Relaxed point defects in CdP2 (P43212)

Each is one defect in a periodic cell, named by the atoms that it adds and removes. Nearby atoms may have rearranged, and its site needn't be the most stable one. Unless it was free, the lattice is the bulk crystal's, which may come from another functional.

One interstitial Al atom (AlCd64P128, charge +1), relaxed in r2SCAN:
193
Lattice="10.6348 10.6348 0 -10.6348 10.6348 0 0 0 19.8384" pbc="T T T"
Cd -7.308 11.357 0.936
Cd -2.012 6.138 0.961
Cd 3.387 6.293 1.004
Cd -1.983 11.465 0.954
Cd 3.336 11.463 0.954
Cd 8.632 11.453 0.972
Cd -1.943 16.798 0.98
Cd 3.331 16.761 0.958
P -3.815 4.297 1.3
P -9.134 9.586 1.295
P -3.802 9.628 1.283
P 1.51 9.634 1.302
P 6.83 9.616 1.304
P 1.52 14.931 1.306
P -3.761 14.962 1.328
P 1.47 4.373 1.35
P 2.546 2.814 2.44
P -8.076 8.102 2.465
P -2.774 8.122 2.452
P 2.526 8.147 2.507
P 7.874 8.119 2.469
P -5.423 10.521 2.497
P -0.113 10.53 2.499
P 5.208 10.521 2.499
P -2.747 13.436 2.468
P 2.559 13.425 2.464
P 7.84 13.42 2.466
P -5.396 15.842 2.53
P -0.089 15.832 2.517
P 5.205 15.833 2.506
P -0.107 21.153 2.491
P -0.177 5.204 2.565
P -1.188 3.664 3.689
P -6.456 9.011 3.66
P -1.157 9.025 3.654
P 4.181 9.025 3.676
P -6.459 14.333 3.662
P -1.124 14.324 3.674
P 4.172 14.327 3.669
P -1.136 19.652 3.665
Cd 0.629 1.84 4.023
Cd -4.643 7.171 4.003
Cd 0.636 7.194 4.042
Cd 6.007 7.204 4.031
Cd -4.633 12.495 4.003
Cd 0.685 12.49 4.011
Cd 5.97 12.487 4.02
Cd 0.677 17.81 4.015
Cd 3.471 4.653 5.933
Cd -7.158 9.961 5.925
Cd -1.845 9.973 5.926
Cd 3.475 9.97 5.94
Cd 8.788 9.972 5.927
Cd -1.839 15.283 5.928
Cd 3.47 15.285 5.928
Cd -1.862 4.644 5.951
P -3.686 6.465 6.261
P 1.633 6.462 6.267
P -8.991 11.783 6.256
P -3.683 11.783 6.26
P 1.638 11.778 6.262
P 6.95 11.78 6.266
P -3.672 17.097 6.265
P 1.637 17.099 6.265
P -5.192 5.429 7.424
P 0.124 5.428 7.426
P -5.191 10.749 7.422
P 0.128 10.746 7.423
P 5.445 10.747 7.431
P -10.503 10.752 7.416
P -5.187 16.068 7.422
P 0.13 16.067 7.425
P 2.533 2.772 7.461
P -2.784 8.088 7.458
P 2.531 8.085 7.467
P 7.852 8.09 7.465
P -2.787 13.404 7.462
P 2.53 13.403 7.462
P 7.844 13.396 7.477
P 2.534 18.723 7.464
P 1.024 3.804 8.621
P -4.29 9.124 8.618
P 1.024 9.123 8.624
P 6.345 9.123 8.626
P -4.293 14.441 8.62
P 1.025 14.439 8.621
P 6.337 14.441 8.627
P 1.026 19.763 8.617
Cd -0.807 1.988 8.967
Cd -6.125 7.311 8.962
Cd -0.813 7.312 8.965
Cd 4.51 7.313 8.966
Cd -6.127 12.627 8.964
Cd -0.809 12.627 8.961
Cd 4.502 12.63 8.966
Cd -0.807 17.949 8.962
Cd -3.324 4.509 10.876
Cd 1.992 4.508 10.874
Cd -8.647 9.828 10.872
Cd -3.322 9.821 10.873
Cd 1.993 9.826 10.877
Cd 7.313 9.828 10.876
Cd -3.322 15.144 10.872
Cd 1.995 15.136 10.872
P -1.51 6.344 11.22
P 3.807 6.342 11.218
P -6.831 11.659 11.218
P -1.511 11.658 11.214
P 3.806 11.659 11.217
P 9.128 11.661 11.222
P -1.511 16.979 11.212
P 3.807 16.971 11.211
P 0.117 0.132 12.423
P -5.205 5.442 12.414
P 0.115 5.444 12.416
P 5.434 5.448 12.415
P 2.77 7.848 12.376
P -2.545 7.85 12.38
P -5.206 10.758 12.412
P 0.112 10.763 12.415
P 5.432 10.764 12.412
P -7.862 13.168 12.378
P -2.549 13.165 12.371
P 2.77 13.165 12.376
P 8.089 13.169 12.375
P 0.113 16.08 12.407
P -2.544 18.487 12.373
P 2.762 18.478 12.362
P 1.149 1.645 13.583
P -4.169 6.949 13.576
P 1.149 6.952 13.578
P 6.464 6.963 13.572
P -4.172 12.268 13.571
P 1.144 12.273 13.575
P 6.465 12.272 13.573
P 1.146 17.584 13.572
Cd -0.673 3.478 13.913
Cd -5.989 8.772 13.887
Cd -0.661 8.79 13.912
Cd 4.649 8.796 13.91
Cd -5.98 14.106 13.904
Cd -0.663 14.11 13.898
Cd 4.65 14.105 13.91
Cd -0.663 19.423 13.911
Cd -3.463 5.993 15.835
Cd 1.862 6.002 15.835
Cd -8.792 11.264 15.815
Cd -3.439 11.27 15.795
Cd 1.857 11.32 15.827
Cd 7.176 11.312 15.823
Cd -3.429 16.642 15.807
Cd 1.854 16.605 15.818
P -1.624 4.179 16.179
P 3.7 4.177 16.176
P -6.968 9.447 16.15
P -1.609 9.477 16.184
P 3.69 9.511 16.164
P 9.018 9.499 16.173
P -1.608 14.817 16.162
P 3.693 14.807 16.169
P -0.113 5.213 17.34
P 5.209 5.241 17.307
P -5.429 10.459 17.273
P -0.104 10.523 17.337
P 5.198 10.547 17.322
P 10.519 10.529 17.346
P -2.486 13.161 17.33
P -0.112 15.844 17.338
P 5.199 15.84 17.331
P -2.532 2.559 17.374
P -2.512 7.861 17.387
P 2.802 7.888 17.369
P -7.818 13.183 17.399
P 2.791 13.194 17.376
P -2.515 18.509 17.37
P 2.786 18.475 17.373
P -1.047 1.501 18.543
P -6.336 6.82 18.538
P 4.328 6.874 18.511
P -6.26 12.107 18.489
P -0.999 12.145 18.536
P 4.296 12.156 18.533
P -1.019 17.465 18.534
P -1.005 6.833 18.555
Cd -4.338 14.025 18.834
Cd 0.72 3.328 18.903
Cd -4.496 8.622 18.878
Cd 0.831 8.652 18.883
Cd 6.163 8.692 18.858
Cd 0.829 13.971 18.884
Cd 6.127 13.966 18.88
Cd 0.819 19.267 18.866
Al -6.965 14.302 19.835

One interstitial O atom (Cd32OP64, charge -2), loosely relaxed in r2SCAN:
97
Lattice="10.6348 0 0 0 10.6348 0 0 0 19.8384" pbc="T T T"
O 6.376 1.294 0.557
Cd 8.696 0.805 0.922
Cd 3.219 0.71 0.953
Cd 8.686 6.192 1.046
Cd 3.373 6.2 1.079
P 7.078 9.413 1.238
P 1.582 4.3 1.317
P 6.889 4.387 1.383
P 1.46 9.551 1.357
P 5.63 0.405 1.696
P 2.589 2.763 2.471
P 7.99 2.862 2.484
P 10.619 5.238 2.517
P 5.247 5.219 2.605
P 2.577 8.138 2.599
P 10.526 10.504 2.567
P 7.856 8.02 2.651
P 4.199 9.219 3.58
P 4.223 3.645 3.688
P 9.567 3.757 3.695
P 9.516 9.003 3.753
Cd 6.043 1.714 3.862
Cd 0.697 1.866 4.022
Cd 0.692 7.192 4.049
Cd 5.761 7.314 4.115
Cd 3.45 4.625 5.911
Cd 8.755 4.685 5.908
Cd 3.439 9.877 5.853
Cd 8.752 9.972 5.954
P 6.889 1.129 6.238
P 1.617 1.12 6.3
P 1.608 6.442 6.312
P 6.9 6.473 6.284
P 5.4 0.095 7.423
P 7.812 2.762 7.427
P 0.101 0.106 7.456
P 2.5 2.759 7.491
P 0.093 5.416 7.462
P 5.415 5.417 7.454
P 2.498 8.077 7.501
P 7.814 8.08 7.497
P 6.324 3.784 8.63
P 6.305 9.126 8.649
P 0.987 3.787 8.656
P 0.987 9.106 8.656
Cd 4.482 1.97 8.96
Cd 9.764 1.99 8.951
Cd 4.474 7.308 8.971
Cd 9.784 7.302 8.981
Cd 1.95 4.504 10.898
Cd 7.273 4.492 10.886
Cd 1.965 9.821 10.889
Cd 7.258 9.817 10.902
P 3.778 1.023 11.238
P 9.061 1.034 11.221
P 3.761 6.347 11.231
P 9.083 6.334 11.242
P 0.059 0.127 12.399
P 2.732 2.529 12.393
P 8.041 2.529 12.413
P 0.072 5.444 12.448
P 5.387 5.438 12.418
P 8.04 7.838 12.402
P 2.732 7.851 12.403
P 5.389 0.122 12.458
P 1.094 1.621 13.568
P 6.424 1.623 13.625
P 6.423 6.923 13.602
P 1.101 6.958 13.602
Cd 4.616 3.473 13.939
Cd 9.921 8.799 13.932
Cd 9.925 3.465 13.964
Cd 4.619 8.766 13.96
Cd 1.804 0.626 15.8
Cd 7.097 0.704 15.937
Cd 1.81 6.026 15.877
Cd 7.101 5.966 15.887
P 3.662 4.239 16.158
P 8.963 4.18 16.21
P 3.656 9.487 16.196
P 8.96 9.519 16.17
P 2.676 2.578 17.25
P 8.058 7.881 17.348
P 10.49 10.524 17.326
P 8.082 2.576 17.448
P 5.161 5.176 17.409
P 10.464 5.239 17.363
P 2.755 7.879 17.419
P 5.103 10.565 17.397
P 9.644 1.541 18.523
P 4.09 1.567 18.494
P 9.545 6.86 18.545
P 4.259 6.826 18.576
Cd 0.828 3.365 18.895
Cd 6.101 8.648 18.891
Cd 0.758 8.657 18.922
Cd 6.058 3.214 19.078

One interstitial O atom (Cd32OP64), loosely relaxed in r2SCAN:
97
Lattice="10.6348 0 0 0 10.6348 0 0 0 19.8384" pbc="T T T"
O 0.688 3.292 0.706
Cd 8.707 0.863 0.936
Cd 3.301 0.889 1.007
Cd 3.273 6.083 0.957
Cd 8.729 6.103 1.002
P 6.869 4.293 1.302
P 1.529 9.625 1.289
P 6.863 9.638 1.3
P 1.49 4.292 1.594
P 7.89 2.784 2.471
P 5.227 5.206 2.477
P 2.561 8.109 2.457
P 7.902 8.123 2.458
P 5.224 10.524 2.496
P 10.544 10.533 2.488
P 2.636 2.782 2.692
P 10.516 5.237 2.728
P 4.194 9.012 3.655
P 9.501 9.051 3.666
P 4.28 3.717 3.756
P 9.465 3.651 3.757
Cd 6.041 1.827 4.016
Cd 6.014 7.167 3.984
Cd 0.65 1.82 4.062
Cd 0.698 7.272 4.08
Cd 3.473 9.94 5.924
Cd 8.785 9.962 5.938
Cd 8.752 4.63 5.981
Cd 3.475 4.656 5.971
P 1.628 1.107 6.291
P 6.953 1.132 6.287
P 6.932 6.449 6.269
P 1.642 6.463 6.295
P 5.441 0.094 7.429
P 0.127 5.415 7.434
P 0.121 0.086 7.452
P 2.523 2.748 7.466
P 7.835 2.748 7.505
P 5.442 5.426 7.46
P 2.537 8.081 7.497
P 7.847 8.071 7.457
P 1.018 3.786 8.629
P 6.321 3.785 8.65
P 6.346 9.109 8.623
P 1.014 9.1 8.651
Cd 4.489 1.971 8.963
Cd 9.822 1.974 8.978
Cd 4.512 7.312 8.983
Cd 9.812 7.29 8.965
Cd 1.986 4.49 10.878
Cd 7.298 4.484 10.888
Cd 1.972 9.811 10.893
Cd 7.295 9.805 10.878
P 3.777 1.01 11.212
P 9.107 0.999 11.22
P 3.791 6.33 11.215
P 9.105 6.318 11.21
P 0.088 0.105 12.427
P 5.399 0.104 12.401
P 2.749 2.515 12.383
P 8.064 2.502 12.376
P 0.098 5.425 12.405
P 5.414 5.435 12.409
P 2.755 7.836 12.377
P 8.067 7.827 12.365
P 1.122 1.617 13.581
P 6.435 1.602 13.564
P 1.131 6.932 13.564
P 6.439 6.944 13.567
Cd 4.652 3.455 13.894
Cd 9.945 3.453 13.896
Cd 9.943 8.747 13.904
Cd 4.63 8.776 13.917
Cd 1.844 0.586 15.795
Cd 7.115 0.606 15.804
Cd 1.875 5.984 15.802
Cd 7.11 5.995 15.827
P 3.718 4.175 16.145
P 8.923 4.174 16.109
P 8.939 9.412 16.139
P 3.693 9.45 16.198
P 10.451 5.243 17.211
P 2.846 2.494 17.27
P 8.04 2.52 17.294
P 10.448 10.468 17.265
P 5.184 5.198 17.361
P 2.767 7.841 17.389
P 8.066 7.825 17.399
P 5.184 10.489 17.375
P 9.537 1.448 18.432
Cd 0.748 3.219 18.408
P 4.281 1.504 18.543
P 9.607 6.794 18.528
P 4.266 6.806 18.564
Cd 6.146 3.307 18.885
Cd 6.118 8.62 18.923
Cd 0.786 8.652 18.871

One interstitial Na atom (Cd32NaP64, charge -1), loosely relaxed in r2SCAN:
97
Lattice="10.6348 0 0 0 10.6348 0 0 0 19.8384" pbc="T T T"
Cd 3.348 6.138 0.85
Cd 3.295 0.778 0.91
Cd 8.597 0.802 0.895
Cd 8.643 6.14 0.939
P 6.814 9.605 1.233
P 1.545 4.283 1.275
P 6.868 4.297 1.253
P 1.488 9.604 1.262
P 2.541 2.734 2.434
P 7.883 2.778 2.405
P 2.473 8.093 2.443
P 7.809 8.094 2.413
P 5.204 10.512 2.424
P 10.517 10.574 2.417
P 5.239 5.171 2.459
P 10.55 5.232 2.473
P 4.257 3.592 3.636
P 9.498 3.703 3.621
P 4.147 9.004 3.604
P 9.377 9.132 3.595
Na 2.55 5.633 3.651
Cd 6.075 1.77 3.951
Cd 0.646 1.861 3.995
Cd 5.959 7.169 3.98
Cd 0.41 7.35 4.123
Cd 8.792 4.65 5.895
Cd 3.489 9.959 5.895
Cd 8.787 9.978 5.943
Cd 3.616 4.476 6.071
P 1.671 6.411 6.249
P 6.955 6.45 6.249
P 1.631 1.11 6.251
P 6.955 1.134 6.26
P 0.14 0.059 7.436
P 5.452 0.079 7.43
P 7.888 2.76 7.442
P 0.146 5.377 7.414
P 2.578 8.062 7.437
P 7.877 8.07 7.447
P 2.538 2.687 7.514
P 5.493 5.414 7.492
P 1.027 3.761 8.624
P 6.389 3.759 8.637
P 1.054 9.062 8.603
P 6.364 9.09 8.611
Cd 9.836 1.96 8.945
Cd 9.848 7.275 8.933
Cd 4.561 1.959 8.975
Cd 4.529 7.316 8.972
Cd 2 9.806 10.849
Cd 2.001 4.493 10.859
Cd 7.333 4.495 10.873
Cd 7.32 9.813 10.855
P 3.809 1.005 11.209
P 9.124 1.015 11.203
P 3.804 6.331 11.206
P 9.131 6.335 11.198
P 0.118 0.112 12.39
P 5.437 0.108 12.4
P 2.78 2.521 12.362
P 8.099 2.52 12.372
P 0.117 5.432 12.396
P 5.434 5.43 12.395
P 2.776 7.841 12.37
P 8.097 7.842 12.361
P 1.153 1.616 13.557
P 6.469 1.617 13.564
P 1.15 6.935 13.566
P 6.472 6.935 13.56
Cd 4.661 3.455 13.901
Cd 9.984 3.456 13.903
Cd 4.664 8.772 13.904
Cd 9.979 8.776 13.898
Cd 1.851 0.669 15.819
Cd 7.176 0.663 15.818
Cd 1.851 5.976 15.823
Cd 7.183 5.974 15.812
P 3.687 9.498 16.149
P 9.011 9.492 16.149
P 3.687 4.168 16.152
P 9.019 4.172 16.156
P 8.103 2.549 17.348
P 5.202 5.2 17.308
P 10.515 5.21 17.333
P 2.78 7.871 17.345
P 8.107 7.861 17.345
P 5.191 10.537 17.313
P 10.512 10.53 17.318
P 2.779 2.549 17.359
P 4.289 1.516 18.519
P 9.607 1.517 18.512
P 4.313 6.843 18.479
P 9.606 6.833 18.521
Cd 6.136 8.645 18.83
Cd 0.807 3.315 18.864
Cd 6.132 3.313 18.862
Cd 0.8 8.633 18.852

One interstitial Na atom (Cd64NaP128, charge +1), relaxed in r2SCAN:
193
Lattice="10.6348 10.6348 0 -10.6348 10.6348 0 0 0 19.8384" pbc="T T T"
Cd -7.319 11.376 0.938
Cd -2.009 11.455 0.932
Cd -2.022 6.14 0.956
Cd 3.328 11.48 0.965
Cd 8.632 11.45 0.966
Cd -1.983 16.785 0.953
Cd 3.326 16.76 0.954
Cd 3.249 6.393 1.075
P -3.812 4.295 1.301
P 1.462 4.365 1.32
P -9.136 9.59 1.297
P -3.825 9.624 1.288
P 6.827 9.616 1.304
P 1.486 9.664 1.317
P -3.81 14.93 1.26
P 1.509 14.931 1.297
P 2.53 2.813 2.422
P -2.783 13.431 2.444
P -2.771 2.793 2.461
P -0.152 5.232 2.539
P 5.184 5.207 2.461
P -8.088 8.094 2.461
P -2.791 8.121 2.451
P 7.862 8.108 2.462
P -5.445 10.513 2.504
P 5.211 10.533 2.5
P -0.147 10.551 2.498
P 2.539 13.434 2.474
P -0.12 15.83 2.49
P 5.201 15.831 2.5
P -0.119 21.139 2.491
P 2.482 8.215 2.579
P -6.477 14.335 3.638
P -1.153 3.686 3.672
P -6.473 9.001 3.663
P -1.186 9.04 3.652
P 4.187 9.053 3.697
P -1.166 14.333 3.651
P 4.169 14.328 3.667
P -1.147 19.635 3.662
Cd 0.648 1.833 3.998
Cd -4.656 7.166 4.005
Cd 5.985 7.183 4.004
Cd -4.656 12.491 4
Cd 0.655 12.503 4.017
Cd 5.986 12.501 4.015
Cd 0.666 17.794 4.004
Cd 0.594 7.207 4.076
Cd -1.854 4.642 5.94
Cd 3.461 4.651 5.924
Cd -7.17 9.961 5.925
Cd -1.862 9.977 5.931
Cd 8.781 9.969 5.92
Cd -1.852 15.282 5.924
Cd 3.469 15.283 5.929
Cd 3.473 9.984 5.961
P -9.003 11.779 6.247
P -3.685 6.46 6.256
P 1.625 6.462 6.274
P -3.696 11.787 6.256
P 1.626 11.781 6.262
P 6.947 11.779 6.266
P -3.692 17.093 6.252
P 1.631 17.093 6.257
P -5.192 5.427 7.421
P 0.12 5.424 7.434
P -10.511 10.746 7.411
P -5.198 10.745 7.42
P 0.118 10.743 7.421
P 5.447 10.751 7.44
P -5.199 16.062 7.416
P 0.122 16.06 7.416
P 2.524 2.766 7.452
P -2.792 8.085 7.457
P 2.523 8.087 7.472
P 7.841 8.083 7.45
P -2.797 13.404 7.462
P 2.528 13.4 7.464
P 7.845 13.398 7.471
P 2.522 18.718 7.459
P 1.024 3.798 8.624
P -4.299 9.12 8.617
P 1.014 9.122 8.627
P 6.344 9.118 8.624
P -4.302 14.441 8.621
P 1.019 14.438 8.618
P 6.339 14.441 8.626
P 1.016 19.758 8.616
Cd -0.811 1.983 8.967
Cd -6.135 7.307 8.957
Cd -0.823 7.309 8.968
Cd 4.505 7.307 8.965
Cd -6.137 12.625 8.959
Cd -0.816 12.626 8.959
Cd 4.503 12.632 8.972
Cd -0.819 17.942 8.955
Cd -3.328 4.5 10.882
Cd 1.99 4.497 10.88
Cd -8.652 9.823 10.872
Cd -3.326 9.812 10.871
Cd 1.99 9.818 10.88
Cd 7.307 9.815 10.884
Cd -3.328 15.14 10.874
Cd 1.996 15.137 10.867
P -1.515 6.336 11.222
P 3.806 6.332 11.219
P -1.513 11.649 11.212
P -6.837 11.659 11.215
P 3.802 11.653 11.221
P 9.123 11.651 11.223
P -1.517 16.979 11.215
P 3.806 16.974 11.213
P 0.112 0.124 12.427
P -5.208 5.443 12.417
P 0.11 5.437 12.419
P 5.427 5.435 12.422
P -2.549 7.843 12.383
P 2.77 7.838 12.378
P -5.211 10.755 12.405
P 0.108 10.753 12.417
P 5.425 10.757 12.422
P -7.868 13.159 12.388
P -2.548 13.158 12.368
P 2.766 13.163 12.376
P 8.083 13.157 12.381
P 0.116 16.081 12.399
P -2.551 18.476 12.389
P 2.763 18.48 12.368
P 1.144 1.632 13.592
P -4.175 6.95 13.582
P 1.152 6.939 13.583
P 6.458 6.943 13.586
P -4.173 12.26 13.565
P 1.146 12.261 13.576
P 6.458 12.266 13.582
P 1.145 17.582 13.572
Cd -0.674 3.465 13.914
Cd -5.993 8.781 13.899
Cd -0.658 8.773 13.908
Cd 4.647 8.783 13.915
Cd -5.984 14.096 13.915
Cd -0.651 14.108 13.878
Cd 4.648 14.104 13.91
Cd -0.666 19.416 13.919
Cd -3.469 5.979 15.833
Cd 1.856 5.979 15.838
Cd -3.428 11.229 15.763
Cd -8.801 11.282 15.84
Cd 1.869 11.29 15.821
Cd 7.16 11.301 15.835
Cd -3.451 16.621 15.833
Cd 1.866 16.621 15.823
P -1.582 14.822 16.142
P -1.634 4.162 16.176
P 3.7 4.158 16.2
P -1.595 9.449 16.187
P -6.949 9.481 16.167
P 3.698 9.469 16.188
P 9 9.488 16.177
P 3.693 14.804 16.172
P -0.122 5.191 17.334
P -5.403 10.484 17.298
P -0.084 10.489 17.34
P 5.195 10.516 17.348
P 10.504 10.517 17.347
P -2.42 13.117 17.261
P -0.102 15.847 17.338
P 5.196 15.837 17.338
P -2.54 2.547 17.379
P -2.514 7.845 17.389
P -7.842 7.864 17.378
P 2.796 7.852 17.396
P -7.823 13.164 17.416
P 2.799 13.174 17.365
P -5.427 15.82 17.375
P -2.527 18.497 17.378
P -1.046 1.498 18.542
P -6.34 6.823 18.538
P -6.27 12.097 18.518
P -0.971 12.122 18.522
P 4.296 12.144 18.542
P -1.02 17.462 18.535
P -1.011 6.81 18.551
P 4.295 6.826 18.578
Cd -4.243 13.883 18.764
Cd 0.739 3.316 18.9
Cd -4.495 8.614 18.882
Cd 0.819 8.627 18.907
Cd 6.15 8.653 18.886
Cd 0.845 13.963 18.873
Cd 6.125 13.961 18.884
Cd 0.815 19.268 18.873
Na 3.863 3.87 19.831

One interstitial Na atom (Cd64NaP128, atomic moments summing to 0.3 μB), relaxed in r2SCAN:
193
Lattice="10.6348 10.6348 0 -10.6348 10.6348 0 0 0 19.8384" pbc="T T T"
Cd 3.358 6.152 0.878
Cd -7.326 11.419 0.934
Cd -2.026 11.45 0.91
Cd -2.005 6.15 0.952
Cd 3.315 11.441 0.959
Cd 8.637 11.442 0.965
Cd -1.979 16.768 0.961
Cd 3.323 16.764 0.959
P -3.798 4.303 1.302
P 1.514 4.29 1.31
P -9.133 9.602 1.304
P -3.837 9.617 1.271
P 1.479 9.606 1.303
P 6.825 9.606 1.304
P -3.798 14.929 1.29
P 1.515 14.927 1.299
P -2.802 8.127 2.445
P -2.746 13.427 2.438
P -2.764 2.792 2.46
P 2.555 2.761 2.475
P -0.13 5.228 2.531
P -8.089 8.102 2.465
P 2.502 8.114 2.489
P 7.866 8.099 2.463
P -5.452 10.508 2.484
P 5.198 10.508 2.5
P -0.134 10.572 2.468
P 2.553 13.423 2.461
P -5.421 15.8 2.523
P -0.106 15.83 2.502
P 5.206 15.833 2.499
P -0.12 21.142 2.504
P -1.264 9.15 3.639
P -1.148 3.692 3.669
Na 2.473 5.587 3.669
P -6.47 9.005 3.664
P 4.161 9.003 3.662
P -6.384 14.229 3.687
P -1.144 14.329 3.662
P 4.177 14.322 3.66
P -1.148 19.634 3.667
Cd 0.647 1.836 4.015
Cd -4.664 7.169 4.007
Cd 5.997 7.173 4.01
Cd -4.546 12.395 3.984
Cd 0.672 12.504 4.011
Cd 5.984 12.487 4.001
Cd 0.666 17.801 4.01
Cd 0.413 7.377 4.156
Cd -1.87 4.646 5.921
Cd -7.169 9.957 5.93
Cd 3.478 9.976 5.922
Cd 8.777 9.967 5.918
Cd -1.844 15.277 5.926
Cd 3.465 15.283 5.916
Cd -1.864 9.991 5.981
Cd 3.608 4.485 6.097
P 1.651 6.43 6.257
P -3.691 6.461 6.258
P -9.012 11.762 6.269
P -3.693 11.783 6.29
P 1.631 11.769 6.257
P 6.946 11.775 6.256
P -3.682 17.09 6.266
P 1.63 17.092 6.263
P -5.197 5.42 7.419
P 0.127 5.404 7.407
P 2.555 8.07 7.45
P -10.52 10.726 7.424
P -5.198 10.734 7.438
P 0.137 10.727 7.431
P 5.442 10.741 7.423
P 0.126 16.052 7.423
P 2.514 2.702 7.533
P -2.782 8.075 7.469
P 7.855 8.079 7.463
P -2.772 13.398 7.481
P 2.538 13.394 7.455
P 7.849 13.397 7.459
P -5.151 16.071 7.491
P 2.534 18.711 7.469
P 1.013 3.796 8.639
P -4.289 9.108 8.633
P 1.045 9.094 8.617
P 6.352 9.123 8.621
P 1.035 14.43 8.62
P 6.344 14.434 8.62
P 1.025 19.744 8.627
P -4.262 14.423 8.664
Cd -0.824 1.976 8.963
Cd -6.127 7.298 8.967
Cd -0.801 7.293 8.962
Cd 4.516 7.334 8.996
Cd -6.091 12.605 9.009
Cd -0.789 12.618 8.978
Cd 4.509 12.625 8.964
Cd -0.807 17.932 8.966
Cd -3.334 4.502 10.879
Cd 1.986 4.499 10.894
Cd -8.651 9.818 10.884
Cd -3.331 9.817 10.889
Cd 1.992 9.817 10.881
Cd 7.305 9.824 10.884
Cd -3.313 15.14 10.914
Cd 1.987 15.14 10.88
P -1.517 6.336 11.217
P 3.797 6.336 11.225
P -6.837 11.648 11.24
P -1.52 11.653 11.222
P 3.8 11.659 11.216
P 9.115 11.66 11.223
P -1.515 16.98 11.225
P 3.797 16.975 11.222
P 0.104 0.127 12.42
P -5.214 5.44 12.42
P 0.102 5.441 12.424
P 5.423 5.444 12.426
P -2.549 7.842 12.382
P 2.765 7.845 12.385
P -5.21 10.754 12.434
P 0.106 10.755 12.417
P 5.421 10.76 12.418
P -7.867 13.163 12.391
P -2.544 13.16 12.392
P 2.767 13.165 12.378
P 8.08 13.167 12.383
P 0.108 16.08 12.423
P -2.55 18.488 12.384
P 2.768 18.483 12.386
P 1.137 1.633 13.583
P -4.174 6.944 13.58
P 1.138 6.949 13.581
P 6.458 6.956 13.581
P -4.174 12.267 13.585
P 1.144 12.264 13.575
P 6.456 12.267 13.58
P 1.143 17.586 13.584
Cd -0.675 3.466 13.923
Cd -5.986 8.777 13.928
Cd -0.671 8.784 13.92
Cd 4.647 8.79 13.918
Cd -5.984 14.1 13.922
Cd -0.661 14.101 13.922
Cd 4.644 14.102 13.922
Cd -0.667 19.422 13.924
Cd -3.472 5.986 15.838
Cd 1.847 5.99 15.832
Cd -8.793 11.305 15.837
Cd -3.472 11.306 15.836
Cd 1.848 11.316 15.834
Cd 7.17 11.314 15.837
Cd -3.457 16.629 15.828
Cd 1.847 16.627 15.84
P -1.637 4.175 16.181
P 3.682 4.178 16.175
P -6.96 9.495 16.177
P -1.641 9.494 16.171
P 3.683 9.504 16.171
P 9.006 9.501 16.178
P -1.629 14.818 16.171
P 3.68 14.812 16.177
P -0.132 5.221 17.333
P 5.197 5.213 17.323
P -5.45 10.532 17.331
P -0.132 10.536 17.324
P 5.188 10.541 17.332
P 10.507 10.535 17.346
P 5.184 15.849 17.338
P -0.127 15.85 17.34
P -2.534 2.557 17.389
P -7.856 7.874 17.382
P -2.535 7.873 17.376
P 2.784 7.881 17.369
P -7.849 13.19 17.375
P -2.533 13.196 17.364
P 2.782 13.192 17.381
P -2.527 18.509 17.373
P -6.351 6.835 18.54
P -1.026 6.842 18.539
P 4.318 6.859 18.506
P -6.342 12.156 18.538
P -1.027 12.161 18.523
P 4.287 12.155 18.544
P -1.027 17.471 18.54
P -1.028 1.521 18.552
Cd 0.809 3.337 18.853
Cd -4.521 8.643 18.857
Cd 0.802 8.658 18.86
Cd 6.15 8.675 18.867
Cd -4.503 13.965 18.866
Cd 0.809 13.971 18.881
Cd 6.122 13.973 18.883
Cd 0.805 19.283 18.88

One interstitial Fe atom (Cd32FeP64, charge +2, atomic moments summing to 3.5 μB), loosely relaxed in r2SCAN:
97
Lattice="10.6348 0 0 0 10.6348 0 0 0 19.8384" pbc="T T T"
Fe 3.166 3.165 0.001
Cd 8.644 6.159 0.943
Cd 3.363 0.559 0.97
Cd 8.65 0.791 0.991
Cd 3.44 6.192 0.963
P 6.886 4.291 1.321
P 1.564 4.35 1.289
P 1.511 9.505 1.299
P 6.86 9.586 1.31
P 2.632 2.798 2.386
P 7.905 2.771 2.48
P 5.276 5.205 2.513
P 10.521 5.21 2.496
P 2.575 8.053 2.508
P 7.895 8.09 2.484
P 5.247 10.47 2.533
P 10.556 10.475 2.481
P 4.228 3.689 3.637
P 9.553 3.673 3.651
P 4.198 8.972 3.694
P 9.514 9 3.674
Cd 0.686 1.778 4.01
Cd 6.025 1.835 4.031
Cd 0.684 7.178 4.066
Cd 6.031 7.174 4.053
Cd 3.487 4.622 5.931
Cd 8.825 4.619 5.945
Cd 8.803 9.95 5.941
Cd 3.493 9.939 5.95
P 1.67 1.126 6.255
P 6.967 1.121 6.269
P 1.654 6.431 6.275
P 6.987 6.433 6.266
P 0.147 0.104 7.41
P 5.458 0.09 7.431
P 0.143 5.409 7.437
P 5.464 5.407 7.412
P 7.868 2.744 7.461
P 2.556 2.753 7.454
P 2.547 8.063 7.464
P 7.872 8.067 7.46
P 1.048 3.784 8.621
P 6.359 3.789 8.616
P 1.04 9.113 8.613
P 6.36 9.1 8.62
Cd 4.522 1.98 8.962
Cd 9.845 1.976 8.966
Cd 4.523 7.288 8.961
Cd 9.839 7.303 8.967
Cd 1.98 4.521 10.877
Cd 7.288 4.522 10.879
Cd 1.976 9.845 10.873
Cd 7.303 9.839 10.873
P 3.784 1.048 11.218
P 9.114 1.04 11.226
P 3.79 6.358 11.224
P 9.101 6.36 11.22
P 0.104 0.147 12.429
P 5.409 0.144 12.401
P 8.064 2.546 12.376
P 2.754 2.555 12.385
P 0.091 5.457 12.408
P 5.407 5.462 12.427
P 2.745 7.868 12.378
P 8.068 7.872 12.38
P 1.127 1.669 13.584
P 6.431 1.653 13.565
P 1.122 6.966 13.57
P 6.433 6.986 13.573
Cd 4.623 3.487 13.908
Cd 9.939 3.493 13.889
Cd 4.621 8.825 13.894
Cd 9.952 8.803 13.898
Cd 1.778 0.685 15.829
Cd 7.179 0.684 15.774
Cd 1.835 6.024 15.808
Cd 7.174 6.03 15.786
P 8.972 4.197 16.145
P 3.69 4.228 16.203
P 9 9.513 16.165
P 3.673 9.552 16.188
P 8.054 2.575 17.332
P 10.471 5.246 17.307
P 5.206 5.276 17.326
P 5.211 10.52 17.343
P 2.771 7.904 17.359
P 8.09 7.894 17.356
P 10.474 10.555 17.358
P 2.799 2.631 17.454
P 9.506 1.51 18.54
P 4.291 6.886 18.518
P 9.587 6.859 18.53
P 4.351 1.563 18.55
Cd 0.791 8.65 18.849
Cd 0.56 3.363 18.869
Cd 6.192 3.44 18.876
Cd 6.16 8.644 18.897
